Relaxed point defects in TaHfPd6 (P63/mmc)

Each is one defect in a periodic cell, named by the atoms that it adds and removes. Nearby atoms may have rearranged, and its site needn't be the most stable one. Unless it was free, the lattice is the bulk crystal's, which may come from another functional.

One Pd vacancy (Hf6Pd35Ta6), relaxed in r2SCAN:
47
Lattice="8.346 4.8185 0 -8.346 4.8185 0 27.8199 0 9.2455" pbc="T T T"
Pd -4.179 2.436 0.007
Pd -1.391 2.409 0
Ta -8.326 4.818 0.001
Pd -0.019 4.818 0
Ta 2.782 4.819 0
Pd 5.583 4.819 0
Pd -1.391 7.228 0
Pd 1.397 7.253 0.005
Pd 6.942 0.8 2.313
Pd 2.782 3.213 2.295
Hf 5.56 3.218 2.314
Pd 8.351 3.225 2.308
Hf 11.13 3.24 2.258
Pd 1.406 5.617 2.309
Pd 4.162 5.618 2.309
Pd 6.967 5.618 2.315
Pd 9.747 5.595 2.274
Pd 12.507 5.596 2.27
Pd 5.559 8.044 2.308
Hf 8.349 8.032 2.314
Pd 9.741 2.409 4.621
Pd 12.519 2.409 4.623
Pd 15.297 2.41 4.625
Ta 8.346 4.819 4.623
Pd 11.129 4.818 4.612
Ta 13.904 4.816 4.618
Pd 16.692 4.819 4.623
Ta 19.48 4.821 4.627
Pd 22.255 4.82 4.633
Pd 9.738 7.224 4.624
Pd 12.519 7.228 4.623
Pd 15.3 7.232 4.621
Hf 19.478 1.601 6.932
Pd 15.286 4.02 6.936
Pd 18.096 4.018 6.933
Pd 26.417 4.02 6.931
Hf 16.689 6.424 6.932
Pd 19.479 6.412 6.938
Pd 25.033 6.412 6.938
Pd 20.876 8.837 6.937
Pd 22.256 1.605 6.95
Pd 20.877 4.041 6.975
Pd 23.637 4.043 6.972
Hf 22.254 6.397 6.988
Pd 29.217 2.382 9.239
Ta 25.018 4.819 9.244
Pd 23.641 7.203 9.24
